Relaxed point defects in CoO (F-43m)

Each is one defect in a periodic cell, named by the atoms that it adds and removes. Nearby atoms may have rearranged, and its site needn't be the most stable one. Unless it was free, the lattice is the bulk crystal's, which may come from another functional.

One O vacancy (Co40O39), relaxed in r2SCAN:
79
Lattice="8.9646 -4.4823 0 -4.4823 -8.9646 0 -4.4823 -4.4823 -9.0788" pbc="T T T"
Co -2.217 -15.688 -9.062
Co 0.029 -13.473 -9.053
Co -4.503 -13.445 -9.068
Co -2.231 -11.219 -9.078
Co 2.262 -11.177 -9.077
Co -4.497 -8.996 -9.075
Co -2.27 -6.694 -9.067
Co -8.852 -13.299 -8.954
Co -6.832 -11.358 -8.95
O -5.637 -10.143 -7.975
O 3.395 -10.025 -7.976
O -3.376 -7.858 -7.951
O -1.076 -14.607 -7.909
O -3.342 -12.351 -7.94
O 1.138 -12.307 -7.947
O -1.118 -10.085 -7.944
O 1.102 -7.82 -7.942
O -1.164 -5.563 -7.919
Co 0.119 -15.824 -6.936
Co -2.357 -4.344 -6.945
Co -2.214 -13.465 -6.798
Co 2.233 -13.476 -6.835
Co -4.508 -11.243 -6.831
Co 0.014 -11.193 -6.802
Co -2.251 -8.974 -6.809
Co 2.264 -8.929 -6.828
Co -4.48 -6.697 -6.839
Co -0.02 -6.696 -6.806
O 1.108 -14.619 -5.723
O -5.651 -12.349 -5.706
O -1.101 -12.326 -5.665
O 3.357 -12.324 -5.716
O -3.384 -10.11 -5.693
O 1.145 -10.06 -5.681
O -1.129 -7.842 -5.68
O 3.409 -7.823 -5.704
O -3.347 -5.551 -5.741
O 1.122 -5.599 -5.663
Co 0.028 -13.47 -4.552
Co -4.497 -8.965 -4.566
Co 4.503 -8.959 -4.553
Co -2.256 -6.693 -4.577
Co 2.269 -6.728 -4.554
Co -0.03 -4.475 -4.552
Co -2.247 -11.205 -4.54
Co 2.255 -11.205 -4.548
Co 0.005 -8.956 -4.539
Co 6.706 -6.742 -4.545
O 1.138 -12.332 -3.403
O -5.61 -10.089 -3.417
O -1.129 -10.074 -3.399
O 3.383 -10.086 -3.407
O 5.61 -7.862 -3.378
O -3.369 -7.834 -3.441
O 1.13 -7.835 -3.4
O -1.132 -5.609 -3.404
O 3.374 -5.602 -3.399
O 1.1 -3.356 -3.405
Co 0.002 -11.206 -2.27
Co 4.505 -11.21 -2.261
Co 2.25 -8.969 -2.265
Co -2.267 -8.946 -2.271
Co -0.025 -6.736 -2.254
Co 4.488 -6.727 -2.252
Co 2.233 -4.48 -2.272
Co 0.001 -2.216 -2.252
Co 2.274 -13.436 -2.249
Co -2.243 -4.512 -2.232
O 3.404 -12.328 -1.102
O 1.124 -10.087 -1.12
O 5.633 -10.144 -1.075
O -3.393 -10.026 -1.093
O 3.385 -7.869 -1.116
O -1.16 -7.84 -1.106
O 1.122 -5.619 -1.136
O 5.606 -5.584 -1.13
O -1.116 -3.361 -1.126
O 3.337 -3.339 -1.129
Co 4.47 -4.465 -0.002
